Relaxed structures from a DFT study of these cases:
- an O vacancy with 2 N in place of 2 O beside it near the interface of amorphous Al2O3 on bixbyite In2O3(001)
- an O vacancy near the interface of amorphous Al2O3 on bixbyite In2O3(001)

They can include metastable forms and reference structures, such as a clean host or a free molecule. Learned potentials proposed many of the starting structures, and made any amorphous part.

A periodic cell (Al44In48N2O135, charge +2), relaxed in r2SCAN:
229
Lattice="10.1571 0 0 0 10.1571 0 0 0 26.5713" pbc="T T T"
O 1.586 1.103 0.009
O 9.59 3.216 0.018
O 6.555 4 0.169
O 1.99 4.563 0.227
O 3.875 9.427 0.342
In 2.652 7.74 0.949
In 0.106 4.957 1.053
In 0.219 9.82 1.105
In 7.887 2.682 1.181
In 2.716 2.809 1.217
In 5.31 5.407 1.182
In 7.615 7.72 1.158
In 5.269 0.532 1.285
O 9.309 1.226 2.135
O 1.188 6.426 2.144
O 4.212 4.015 2.248
O 6.315 9.068 2.152
O 3.998 6.768 2.304
O 1.72 9.136 2.438
O 8.768 4.135 2.512
O 6.766 6.3 2.512
O 9.071 8.639 2.486
O 3.65 1.323 2.562
O 6.499 1.708 2.658
O 1.376 3.619 2.668
In 2.66 5.226 3.31
In 7.819 0.097 3.353
In 9.985 2.667 3.701
In 0.475 7.734 3.666
In 5.506 7.72 3.661
In 4.909 2.655 3.775
In 2.662 0.129 4.003
In 7.772 5.197 4.063
O 9.096 6.783 4.82
O 4.003 8.69 4.774
O 8.731 1.245 4.91
O 1.342 1.677 4.852
O 6.434 3.636 4.879
O 3.647 4.113 4.929
O 1.727 6.322 4.89
O 6.778 9.168 4.889
O 1.245 9.082 5.235
O 4.11 1.305 5.314
O 9.187 3.998 5.295
O 6.305 6.405 5.25
In 0.137 0.461 6.234
In 2.681 2.675 6.234
In 0.148 5.553 6.22
In 2.669 7.743 6.216
In 7.743 7.751 6.218
In 5.228 9.93 6.236
In 7.765 2.658 6.268
In 5.209 4.861 6.255
O 1.254 4.016 7.225
O 4.095 6.403 7.225
O 9.162 9.097 7.21
O 6.322 1.316 7.321
O 1.702 1.252 7.599
O 6.769 4.077 7.625
O 8.712 6.325 7.569
O 3.645 9.16 7.571
O 9.085 1.686 7.702
O 4.009 3.623 7.717
O 1.331 6.784 7.661
O 6.413 8.709 7.68
In 2.67 5.212 8.43
In 7.735 0.136 8.472
In 9.934 7.754 8.74
In 0.486 2.673 8.762
In 5.552 2.679 8.842
In 4.862 7.738 8.764
In 2.686 0.138 9.093
In 7.751 5.214 9.103
O 9.098 3.633 9.891
O 6.387 6.759 9.912
O 1.322 8.733 9.875
O 4.029 1.679 9.977
O 1.699 4.107 10
O 3.629 6.32 10
O 8.705 9.184 9.973
O 6.771 1.255 10.208
O 9.164 6.415 10.33
O 4.087 9.103 10.344
O 1.268 1.341 10.37
O 6.352 4.012 10.412
In 2.682 2.683 11.314
In 0.112 4.865 11.277
In 5.215 5.556 11.344
In 7.722 7.728 11.285
In 2.662 7.782 11.269
In 0.146 9.956 11.267
In 5.147 0.436 11.406
In 7.806 2.73 11.354
O 9.2 1.353 12.347
O 4.093 3.996 12.287
O 1.191 6.424 12.283
O 6.329 9.093 12.295
O 9.156 8.674 12.623
O 8.723 4.172 12.664
O 6.764 6.344 12.733
O 3.996 6.873 12.714
O 1.682 9.145 12.675
O 3.647 1.281 12.828
O 1.356 3.631 12.766
O 6.575 1.655 13.317
In 2.635 5.327 13.368
In 7.868 10.132 13.429
In 0.443 7.678 13.846
In 10.016 2.694 13.872
In 5.514 7.679 13.951
In 4.425 2.78 14.149
In 2.588 0.005 14.251
In 7.824 5.328 14.302
N 6.184 1.833 14.811
O 4.291 9.187 14.849
O 3.726 4.519 14.872
O 8.805 7.137 14.882
O 6.821 9.148 15.025
O 1.214 1.418 15.086
O 8.856 0.921 15.174
O 1.82 6.353 15.187
N 8.883 3.727 15.438
O 6.084 6.072 15.44
O 1.111 8.908 15.494
Al 5.259 0.235 15.724
Al 7.791 2.227 15.771
O 3.672 1.464 15.988
Al 7.996 8.278 15.974
Al 0.12 0.201 16.093
O 1.56 3.852 16.357
Al 2.996 4.987 16.373
Al 2.079 2.113 16.684
Al 10.073 4.46 16.685
Al 1.464 7.276 16.703
O 9.137 9.219 16.976
Al 5.931 5.487 17.113
O 10.066 6.234 17.111
O 4.603 4.245 17.217
O 5.796 9.977 17.342
O 7.3 7.538 17.402
O 0.799 1.103 17.534
O 7.361 2.11 17.477
O 7.602 4.939 17.554
O 2.812 6.279 17.582
Al 8.511 6.359 18.017
O 1.296 8.505 18.043
O 9.751 3.918 18.427
Al 5.926 8.375 18.385
O 2.445 2.896 18.488
Al 7.946 3.436 18.535
Al 9.771 8.675 18.536
Al 6.496 0.888 18.619
O 5.57 6.389 18.647
Al 4.196 3.293 18.66
O 4.174 8.372 18.772
Al 3.781 6.538 19.247
Al 2.579 8.826 19.229
Al 0.844 0.954 19.335
O 4.93 1.753 19.304
O 9.086 7.274 19.417
Al 1.126 3.709 19.486
O 6.867 9.451 19.492
O 6.591 3.849 19.566
O 9.735 9.907 19.736
O 2.448 0.332 19.757
O 4.111 4.636 19.81
O 7.645 1.577 19.942
O 2.273 7.346 20.119
O 0.332 2.333 20.29
Al 5.865 5.365 20.428
O 1.768 4.822 20.655
Al 8.145 10.062 20.715
Al 3.964 1.014 20.762
Al 6.483 2.652 20.925
O 4.621 6.656 20.981
O 7.348 5.878 21.148
Al 8.581 7.016 21.167
Al 1.565 6.416 21.438
O 3.118 2.434 21.538
Al 3.665 4.172 21.554
O 5.604 1.278 21.73
Al 9.38 2.427 21.731
O 5.484 4.054 21.805
O 7.877 8.551 21.792
O 3.758 9.575 21.765
O 7.817 3.146 22
O 10.012 6.307 21.961
O 9.083 0.711 22.099
Al 4.077 7.811 22.165
O 0.265 3.502 22.656
O 2.448 7.327 22.724
O 1.457 0.992 22.945
Al 1.928 2.848 22.986
O 2.87 4.475 23.098
Al 2.919 0.044 23.187
Al 6.873 4.165 23.175
Al 10.126 0.119 23.421
Al 9.953 5.097 23.369
Al 6.945 8.383 23.358
Al 5.71 1.2 23.496
O 5.238 7.83 23.509
O 0.141 8.605 23.92
O 6.895 10.08 24.015
O 4.08 0.981 24.113
O 8.412 4.748 24.09
O 6.135 5.482 24.073
O 6.173 2.75 24.177
O 7.991 7.439 24.384
O 0.913 5.902 24.487
Al 1.79 7.67 24.472
O 2.547 9.318 24.605
O 1.738 3.034 24.746
O 9.48 1.069 24.82
Al 4.872 6.401 24.893
Al 2.461 4.827 25.071
Al 7.508 5.879 25.213
O 3.167 6.777 25.335
Al 7.918 0.375 25.428
Al 9.482 7.821 25.392
Al 0.476 2.218 25.648
O 4.268 4.616 25.556
Al 5.338 3.203 25.691
Al 3.218 0.438 25.763
O 6.087 6.753 26.259
O 0.913 8.079 26.296
O 8.62 9.163 26.329
O 6.906 1.207 26.533
O 4.228 1.958 26.459
O 8.823 6.365 26.494

A periodic cell (Al44In48N2O135), relaxed in r2SCAN:
229
Lattice="10.1571 0 0 0 10.1571 0 0 0 26.5713" pbc="T T T"
O 1.594 1.095 0.013
O 9.598 3.213 0.003
O 6.576 4.023 0.144
O 1.986 4.56 0.211
O 3.88 9.427 0.347
In 2.652 7.742 0.946
In 0.112 4.96 1.046
In 7.608 7.724 1.149
In 0.214 9.816 1.095
In 7.893 2.689 1.164
In 2.719 2.821 1.206
In 5.303 5.414 1.174
In 5.269 0.548 1.278
O 9.311 1.234 2.108
O 1.185 6.436 2.143
O 6.314 9.082 2.129
O 4.207 4.028 2.232
O 3.994 6.779 2.301
O 1.718 9.148 2.426
O 3.645 1.339 2.544
O 8.762 4.152 2.489
O 6.756 6.315 2.496
O 9.068 8.647 2.475
O 6.493 1.728 2.64
O 1.371 3.639 2.65
In 7.82 0.117 3.338
In 2.649 5.248 3.315
In 9.977 2.697 3.688
In 0.473 7.756 3.666
In 5.496 7.751 3.651
In 4.901 2.679 3.769
In 2.644 0.164 3.994
In 7.772 5.234 4.047
O 1.333 1.72 4.834
O 6.424 3.696 4.82
O 9.083 6.821 4.809
O 3.984 8.722 4.751
O 6.766 9.195 4.85
O 8.73 1.287 4.867
O 3.636 4.149 4.905
O 1.716 6.362 4.889
O 6.296 6.451 5.224
O 1.228 9.126 5.217
O 4.066 1.343 5.279
O 9.191 4.05 5.263
In 0.129 0.515 6.229
In 2.66 2.723 6.234
In 7.754 2.719 6.228
In 5.194 4.923 6.237
In 0.128 5.606 6.239
In 2.647 7.793 6.229
In 7.727 7.795 6.21
In 5.2 9.973 6.205
O 6.308 1.383 7.149
O 1.242 4.071 7.213
O 4.077 6.462 7.215
O 9.153 9.14 7.181
O 3.606 9.229 7.549
O 1.679 1.307 7.588
O 9.089 1.755 7.639
O 6.774 4.161 7.551
O 8.695 6.391 7.567
O 6.378 8.76 7.624
O 3.992 3.695 7.667
O 1.302 6.843 7.664
In 7.722 0.19 8.39
In 2.652 5.268 8.45
In 0.458 2.735 8.77
In 5.54 2.737 8.758
In 4.831 7.825 8.769
In 9.902 7.815 8.787
In 2.619 0.186 9.113
In 7.711 5.313 9.105
O 6.764 1.329 9.887
O 3.955 1.767 9.889
O 9.073 3.721 9.856
O 6.374 6.9 9.915
O 1.275 8.793 9.908
O 8.665 9.248 9.95
O 1.664 4.165 9.994
O 3.601 6.413 9.987
O 6.308 4.14 10.278
O 4.042 9.179 10.321
O 1.181 1.393 10.374
O 9.13 6.49 10.364
In 5.161 0.576 11.27
In 2.641 2.716 11.334
In 7.743 2.794 11.254
In 0.073 4.919 11.317
In 5.212 5.653 11.323
In 2.637 7.842 11.299
In 0.019 10.046 11.329
In 7.675 7.864 11.363
O 4.069 4.098 12.168
O 1.203 6.447 12.34
O 6.23 9.22 12.292
O 9.065 1.425 12.403
O 6.277 1.964 12.449
O 8.682 4.221 12.656
O 6.727 6.405 12.733
O 9.03 8.835 12.692
O 1.627 9.208 12.655
O 3.58 1.342 12.801
O 1.288 3.652 12.752
O 3.97 6.941 12.754
In 2.68 5.28 13.396
In 7.441 0.354 13.573
In 0.34 7.771 13.758
In 9.989 2.672 13.903
In 4.874 2.761 13.87
In 5.489 7.772 13.98
In 2.624 0.029 14.193
In 7.789 5.295 14.287
O 3.7 4.184 14.809
O 8.903 6.991 14.899
O 6.93 8.956 14.93
O 4.302 9.326 14.981
O 1.284 1.358 15.135
N 6.199 1.642 15.113
O 8.914 0.894 15.23
O 2.063 6.225 15.267
O 6.039 5.993 15.429
N 8.875 3.681 15.481
O 1.131 8.8 15.47
Al 7.782 2.135 15.884
Al 8.074 8.193 15.923
Al 5.055 0.454 16.016
Al 0.154 0.131 16.094
Al 3.06 4.916 16.29
O 1.579 3.805 16.415
O 3.648 1.431 16.534
Al 10.11 4.43 16.679
Al 1.549 7.209 16.681
Al 2.043 2.073 16.761
O 9.186 9.118 16.985
Al 5.951 5.444 17.113
O 10.127 6.204 17.105
O 4.637 4.208 17.212
O 7.32 7.467 17.353
O 5.863 9.921 17.427
O 7.627 4.907 17.546
O 0.751 1.05 17.571
O 7.552 2.022 17.644
O 2.873 6.184 17.621
Al 8.554 6.327 17.971
O 1.361 8.449 18.031
Al 5.989 8.32 18.381
Al 8.029 3.463 18.536
O 9.795 3.962 18.471
Al 9.835 8.607 18.544
O 2.394 2.836 18.584
Al 4.161 3.172 18.576
Al 6.603 0.808 18.694
O 5.642 6.317 18.701
O 4.234 8.291 18.807
Al 3.811 6.445 19.229
Al 2.634 8.78 19.216
Al 0.875 0.921 19.351
O 5.008 1.739 19.366
O 9.089 7.199 19.422
Al 1.13 3.688 19.531
O 6.964 9.327 19.52
O 6.757 3.817 19.652
O 2.488 0.285 19.767
O 4.17 4.518 19.77
O 9.806 9.82 19.775
O 7.655 1.431 20.101
O 2.293 7.321 20.136
O 0.313 2.295 20.306
Al 5.897 5.283 20.428
O 1.832 4.787 20.698
Al 3.979 0.988 20.774
Al 8.212 9.963 20.754
Al 6.487 2.573 20.943
O 4.577 6.519 21.016
Al 8.575 6.94 21.172
O 7.31 5.834 21.308
Al 1.583 6.392 21.441
Al 3.665 4.153 21.521
O 3.116 2.399 21.555
Al 9.361 2.355 21.74
O 5.574 1.232 21.778
O 5.484 3.99 21.808
O 7.916 8.48 21.83
O 3.773 9.52 21.777
O 10.025 6.246 21.952
O 9.133 0.635 22.141
O 7.811 3.068 22.06
Al 4.075 7.752 22.146
O 0.264 3.445 22.663
O 2.447 7.298 22.742
O 1.492 0.952 22.973
Al 1.945 2.813 22.98
Al 6.873 4.169 23.138
O 2.893 4.437 23.111
Al 2.951 10.154 23.198
Al 9.959 5.047 23.366
Al 6.953 8.338 23.365
Al 0.014 0.076 23.452
Al 5.72 1.178 23.522
O 5.239 7.789 23.499
O 0.145 8.554 23.934
O 6.901 10.043 24.028
O 4.098 0.929 24.146
O 8.416 4.728 24.093
O 6.129 5.445 24.098
O 6.173 2.736 24.186
O 7.982 7.403 24.413
O 0.917 5.864 24.485
Al 1.789 7.642 24.477
O 2.535 9.295 24.624
O 1.752 3.006 24.747
O 9.504 1.032 24.842
Al 4.873 6.393 24.888
Al 2.466 4.799 25.05
Al 7.504 5.83 25.231
O 3.171 6.77 25.341
Al 7.928 0.354 25.425
Al 9.477 7.784 25.399
Al 0.484 2.204 25.647
O 4.264 4.613 25.576
Al 5.346 3.213 25.68
Al 3.219 0.429 25.765
O 6.079 6.755 26.26
O 0.906 8.052 26.307
O 8.623 9.14 26.326
O 6.924 1.199 26.528
O 4.239 1.966 26.458
O 8.821 6.341 26.509

A periodic cell (Al44In48N2O135, charge +1, net moment 1 μB), relaxed in r2SCAN:
229
Lattice="10.1571 0 0 0 10.1571 0 0 0 26.5713" pbc="T T T"
O 1.576 1.064 0.013
O 9.585 3.178 0.007
O 6.581 4.015 0.139
O 1.961 4.538 0.211
O 3.873 9.407 0.343
In 2.651 7.712 0.916
In 0.091 4.946 1.019
In 7.587 7.71 1.137
In 0.207 9.78 1.073
In 7.884 2.667 1.15
In 2.714 2.801 1.18
In 5.292 5.388 1.169
In 5.269 0.53 1.258
O 9.316 1.206 2.103
O 1.182 6.406 2.134
O 6.308 9.07 2.136
O 4.203 4.004 2.229
O 3.989 6.761 2.302
O 1.72 9.124 2.414
O 3.655 1.324 2.533
O 8.769 4.126 2.483
O 6.754 6.292 2.5
O 9.063 8.62 2.469
O 6.502 1.709 2.639
O 1.389 3.609 2.65
In 7.829 0.097 3.313
In 2.652 5.225 3.284
In 0.488 7.741 3.635
In 5.505 7.724 3.631
In 4.918 2.665 3.742
In 9.991 2.667 3.652
In 2.663 0.142 3.959
In 7.796 5.218 4.024
O 4.017 8.716 4.74
O 1.359 1.703 4.817
O 6.445 3.678 4.818
O 9.113 6.799 4.797
O 6.797 9.178 4.847
O 8.751 1.26 4.859
O 3.662 4.145 4.898
O 1.746 6.345 4.875
O 6.328 6.439 5.226
O 1.26 9.104 5.203
O 4.101 1.332 5.269
O 9.22 4.028 5.252
In 0.167 0.501 6.186
In 2.697 2.713 6.191
In 7.79 2.697 6.189
In 5.229 4.905 6.204
In 0.171 5.585 6.195
In 2.688 7.78 6.184
In 7.765 7.778 6.18
In 5.247 9.967 6.168
O 6.351 1.369 7.154
O 1.29 4.065 7.198
O 4.125 6.452 7.197
O 9.202 9.128 7.157
O 8.758 6.38 7.548
O 3.664 9.21 7.528
O 1.73 1.295 7.56
O 9.129 1.744 7.625
O 6.82 4.141 7.554
O 1.367 6.829 7.644
O 6.437 8.761 7.619
O 4.037 3.684 7.657
In 7.783 0.177 8.352
In 2.715 5.269 8.405
In 0.512 2.721 8.711
In 5.604 2.738 8.72
In 4.889 7.807 8.718
In 9.983 7.814 8.718
In 2.703 0.186 9.057
In 7.792 5.271 9.064
O 6.452 6.856 9.833
O 6.841 1.327 9.887
O 4.046 1.776 9.881
O 9.162 3.707 9.857
O 1.364 8.781 9.877
O 8.773 9.262 9.923
O 1.74 4.17 9.964
O 3.667 6.402 9.989
O 1.269 1.395 10.32
O 6.396 4.093 10.335
O 9.23 6.471 10.316
O 4.117 9.168 10.296
In 5.253 0.557 11.192
In 7.85 2.728 11.216
In 7.8 7.833 11.229
In 2.672 2.734 11.265
In 0.194 4.941 11.264
In 5.294 5.676 11.269
In 2.7 7.858 11.284
In 0.186 10.01 11.285
O 6.381 9.225 12.133
O 4.138 4.133 12.185
O 1.282 6.469 12.336
O 9.257 1.42 12.356
O 6.51 1.776 12.572
O 8.802 4.183 12.628
O 6.789 6.512 12.632
O 9.168 8.771 12.641
O 3.585 1.356 12.703
O 4.04 6.966 12.749
O 1.735 9.229 12.688
O 1.405 3.714 12.755
In 7.808 0.159 13.399
In 2.756 5.339 13.437
In 4.923 2.715 13.547
In 5.504 8.056 13.73
In 0.472 7.758 13.835
In 10.052 2.766 13.87
In 7.892 5.369 14.064
In 2.547 0.195 14.3
O 7.043 8.927 14.789
O 4.444 9.637 14.779
O 3.738 4.249 14.933
O 8.966 6.927 14.91
O 1.037 1.475 15.114
O 8.699 0.922 15.239
O 6.229 5.268 15.162
O 2.053 6.342 15.242
N 5.916 2.287 15.415
O 1.145 8.954 15.461
N 8.962 3.68 15.579
Al 7.726 2.229 15.938
Al 5.311 4.007 15.861
Al 8.031 8.081 15.925
Al 4.897 0.741 16
Al 10.155 0.138 16.15
O 3.3 1.393 16.296
Al 2.853 4.963 16.401
O 1.359 3.959 16.499
Al 1.646 7.322 16.737
Al 1.81 2.201 16.842
Al 9.861 4.782 17.03
O 9.115 9.016 16.95
O 6.883 7.583 17.172
O 4.346 4.058 17.276
O 0.121 6.524 17.307
O 5.735 0.042 17.359
O 7.992 4.94 17.519
O 0.582 1.081 17.579
O 2.958 6.275 17.611
O 7.554 2.116 17.686
O 1.393 8.573 18.019
Al 5.841 8.612 18.235
Al 7.371 6.333 18.315
Al 9.8 8.113 18.402
O 2.329 2.798 18.596
Al 8.1 3.53 18.63
Al 6.583 0.943 18.717
Al 4.047 3.181 18.735
O 9.861 3.928 18.674
O 4.22 8.266 18.795
O 5.848 6.33 19.121
Al 0.728 0.678 19.334
Al 3.905 6.425 19.273
Al 2.611 8.748 19.26
O 4.969 1.775 19.397
O 8.641 7.041 19.406
O 6.844 9.431 19.424
Al 1.114 3.532 19.693
O 6.811 3.859 19.73
O 9.71 9.501 19.665
O 2.437 0.253 19.78
O 4.139 4.556 19.806
O 7.668 1.423 20.127
O 2.272 7.252 20.103
O 0.294 2.08 20.341
Al 5.877 5.252 20.612
Al 8.177 9.848 20.672
Al 3.929 0.97 20.81
O 1.829 4.717 20.787
Al 6.478 2.55 20.993
O 4.471 6.425 21.173
Al 8.451 6.837 21.217
Al 1.546 6.363 21.434
O 3.068 2.404 21.54
Al 3.614 4.187 21.575
Al 9.311 2.236 21.741
O 7.255 5.687 21.664
O 5.531 1.197 21.777
O 5.431 3.92 21.838
O 7.76 8.404 21.778
O 3.729 9.479 21.789
O 9.978 6.209 21.914
O 9.108 0.496 22.098
O 7.79 2.984 22.124
Al 4.017 7.725 22.229
O 0.225 3.388 22.627
O 2.369 7.288 22.748
O 1.457 0.915 22.975
Al 1.905 2.776 22.99
Al 6.903 4.231 23.104
O 2.881 4.393 23.182
Al 2.91 10.121 23.213
Al 10.141 0.017 23.438
Al 9.938 5 23.35
Al 6.9 8.31 23.378
Al 5.693 1.172 23.526
O 5.19 7.763 23.563
O 0.109 8.505 23.939
O 6.863 10.017 24.028
O 4.062 0.905 24.14
O 8.415 4.707 24.123
O 6.155 2.719 24.188
O 6.093 5.394 24.164
O 7.939 7.376 24.423
O 0.889 5.825 24.477
Al 1.742 7.609 24.487
O 2.5 9.263 24.638
O 9.476 0.995 24.818
O 1.705 2.97 24.752
Al 4.851 6.379 24.924
Al 2.439 4.765 25.05
Al 7.483 5.789 25.255
Al 7.902 0.325 25.412
O 3.137 6.754 25.355
Al 9.439 7.751 25.396
Al 0.45 2.158 25.642
O 4.236 4.607 25.638
Al 5.34 3.22 25.661
Al 3.204 0.406 25.762
O 6.059 6.754 26.29
O 0.873 8.016 26.312
O 8.601 9.116 26.324
O 4.234 1.951 26.448
O 6.923 1.166 26.54
O 8.8 6.315 26.518

A periodic cell (Al44In48N2O135, charge +2), relaxed in r2SCAN:
229
Lattice="10.1571 0 0 0 10.1571 0 0 0 26.5713" pbc="T T T"
O 6.459 4.048 0.133
O 1.991 4.529 0.317
O 3.884 9.507 0.35
In 2.675 7.812 0.947
In 7.881 2.737 1.119
In 0.087 4.989 1.101
In 0.223 9.876 1.076
In 7.621 7.784 1.153
In 5.298 0.601 1.255
In 2.71 2.785 1.274
In 5.36 5.466 1.267
O 9.314 1.278 2.102
O 1.199 6.463 2.141
O 6.314 9.12 2.143
O 4.21 4.058 2.249
O 4.008 6.82 2.326
O 1.721 9.196 2.426
O 8.737 4.162 2.492
O 6.802 6.367 2.534
O 9.076 8.694 2.483
O 3.67 1.347 2.572
O 6.509 1.767 2.636
O 1.366 3.648 2.703
In 7.819 0.144 3.334
In 2.661 5.263 3.314
In 9.97 2.687 3.7
In 0.473 7.777 3.654
In 5.514 7.78 3.672
In 4.918 2.689 3.778
In 2.664 0.158 4.011
In 7.777 5.231 4.076
O 1.338 1.698 4.848
O 9.098 6.816 4.812
O 3.998 8.726 4.782
O 8.726 1.276 4.898
O 6.437 3.672 4.875
O 3.648 4.142 4.926
O 1.722 6.356 4.885
O 6.779 9.209 4.882
O 1.241 9.107 5.229
O 4.111 1.339 5.312
O 9.183 4.026 5.284
O 6.3 6.44 5.25
In 0.133 0.483 6.23
In 2.674 2.703 6.228
In 0.146 5.582 6.215
In 2.661 7.769 6.217
In 7.74 7.782 6.214
In 5.222 9.961 6.239
In 7.761 2.686 6.266
In 5.203 4.894 6.255
O 1.246 4.039 7.214
O 4.084 6.428 7.222
O 9.159 9.118 7.204
O 6.319 1.343 7.309
O 1.698 1.272 7.591
O 6.759 4.099 7.613
O 8.702 6.344 7.557
O 3.637 9.184 7.568
O 9.081 1.704 7.685
O 4.001 3.649 7.709
O 1.323 6.805 7.658
O 6.404 8.735 7.675
In 2.66 5.231 8.429
In 7.729 0.158 8.465
In 9.921 7.767 8.739
In 0.481 2.688 8.753
In 5.539 2.699 8.832
In 4.849 7.761 8.762
In 2.673 0.153 9.091
In 7.735 5.231 9.096
O 9.082 3.641 9.862
O 6.366 6.773 9.898
O 1.312 8.745 9.868
O 4.022 1.688 9.958
O 1.692 4.112 9.987
O 3.618 6.338 9.997
O 8.692 9.196 9.964
O 6.759 1.265 10.186
O 9.137 6.43 10.318
O 4.073 9.118 10.344
O 1.256 1.349 10.365
O 6.329 4.028 10.397
In 0.098 4.874 11.249
In 2.682 2.684 11.303
In 7.784 2.734 11.334
In 5.188 5.571 11.341
In 7.687 7.747 11.27
In 2.652 7.795 11.273
In 0.133 9.953 11.258
In 5.144 0.451 11.403
O 1.185 6.436 12.223
O 9.182 1.328 12.324
O 4.067 4.013 12.272
O 6.315 9.103 12.296
O 8.713 4.164 12.608
O 9.119 8.671 12.615
O 6.734 6.349 12.715
O 3.962 6.894 12.744
O 1.649 9.15 12.685
O 3.671 1.306 12.816
O 1.351 3.615 12.753
O 6.597 1.688 13.274
In 2.593 5.319 13.356
In 7.848 10.135 13.448
In 10.027 2.615 13.816
In 0.369 7.668 13.813
In 5.519 7.655 13.983
In 2.624 0.004 14.226
In 4.438 2.849 14.161
In 7.808 5.291 14.249
N 6.235 1.905 14.769
O 3.842 4.688 14.826
O 8.781 7.082 14.922
O 4.317 9.179 14.856
O 1.319 6.099 15.041
O 6.829 9.171 15.032
O 1.171 1.317 15.054
O 8.851 0.897 15.214
N 9.004 3.784 15.364
O 6.215 6.023 15.473
O 1.189 8.779 15.521
Al 5.275 0.298 15.668
O 3.643 1.441 15.838
Al 7.866 2.289 15.754
Al 0.294 4.835 16
Al 7.916 8.18 16.012
Al 0.107 0.078 16.099
O 1.737 3.8 16.27
Al 3.314 4.785 16.471
Al 2.052 2.04 16.631
Al 1.569 7.245 16.683
O 9.129 9.052 16.971
O 4.625 3.927 17.226
O 0.217 6.144 17.227
Al 6.435 5.976 17.256
O 3.006 6.299 17.338
O 6.85 7.708 17.31
O 5.704 0.07 17.351
O 7.368 2.201 17.445
O 0.82 0.961 17.5
O 7.929 5.224 17.77
O 1.315 8.378 18.12
Al 5.827 8.692 18.313
O 2.389 2.696 18.443
Al 7.905 3.58 18.407
O 9.672 3.735 18.451
Al 9.735 8.463 18.531
Al 6.554 1.029 18.63
Al 4.106 3.194 18.677
Al 9.626 5.579 18.714
O 5.602 6.095 18.802
O 4.204 8.277 18.773
Al 0.872 0.793 19.301
Al 1.05 3.533 19.336
Al 3.896 6.426 19.268
Al 2.599 8.685 19.296
O 4.969 1.782 19.409
O 9.132 7.119 19.529
O 6.83 9.55 19.469
O 6.673 3.842 19.619
O 9.711 9.779 19.681
O 2.49 0.212 19.779
O 3.733 4.547 19.774
O 0.869 5.163 19.921
O 7.725 1.56 20.001
O 2.447 7.186 20.201
O 0.446 2.182 20.311
Al 6.068 5.395 20.466
Al 8.157 10.001 20.692
Al 4.014 0.938 20.799
Al 6.5 2.606 20.928
O 4.736 6.55 21.041
Al 8.64 6.962 21.291
Al 1.601 6.17 21.439
Al 3.795 4.082 21.478
O 7.452 5.746 21.467
Al 9.296 2.346 21.596
O 3.186 2.383 21.603
O 5.628 1.236 21.754
O 5.506 4.043 21.767
O 7.831 8.499 21.772
O 3.79 9.531 21.791
O 9.107 0.635 22.07
O 7.783 3.061 22.055
O 10.076 6.303 22.097
Al 4.065 7.739 22.149
O 2.387 4.693 22.27
O 0.133 3.455 22.559
Al 1.798 2.863 22.785
O 2.459 7.313 22.765
O 1.479 1.004 22.954
Al 6.96 4.247 23.126
Al 2.951 0.047 23.197
Al 10.146 0.13 23.414
Al 9.989 5.051 23.409
Al 6.926 8.382 23.366
Al 5.75 1.224 23.511
O 5.216 7.816 23.53
O 0.146 8.62 23.938
O 6.917 10.086 24.018
O 4.121 0.976 24.128
O 8.45 4.753 24.149
O 6.164 5.495 24.092
O 6.178 2.795 24.152
O 7.984 7.463 24.41
Al 1.802 7.71 24.458
O 1.722 3.239 24.559
O 0.938 5.903 24.554
O 2.543 9.354 24.628
O 9.512 1.118 24.798
Al 4.857 6.421 24.867
O 4.134 4.619 25.203
Al 2.364 4.939 25.245
Al 7.511 5.894 25.231
Al 7.951 0.416 25.404
Al 9.481 7.856 25.402
O 3.153 6.831 25.453
Al 0.514 2.327 25.556
Al 5.263 3.293 25.587
Al 3.241 0.496 25.746
O 6.049 6.756 26.272
O 0.896 8.14 26.331
O 8.625 9.206 26.324
O 4.227 2.042 26.444
O 1.617 1.222 26.506
O 6.942 1.236 26.52
O 9.614 3.282 26.548
O 8.815 6.401 26.521
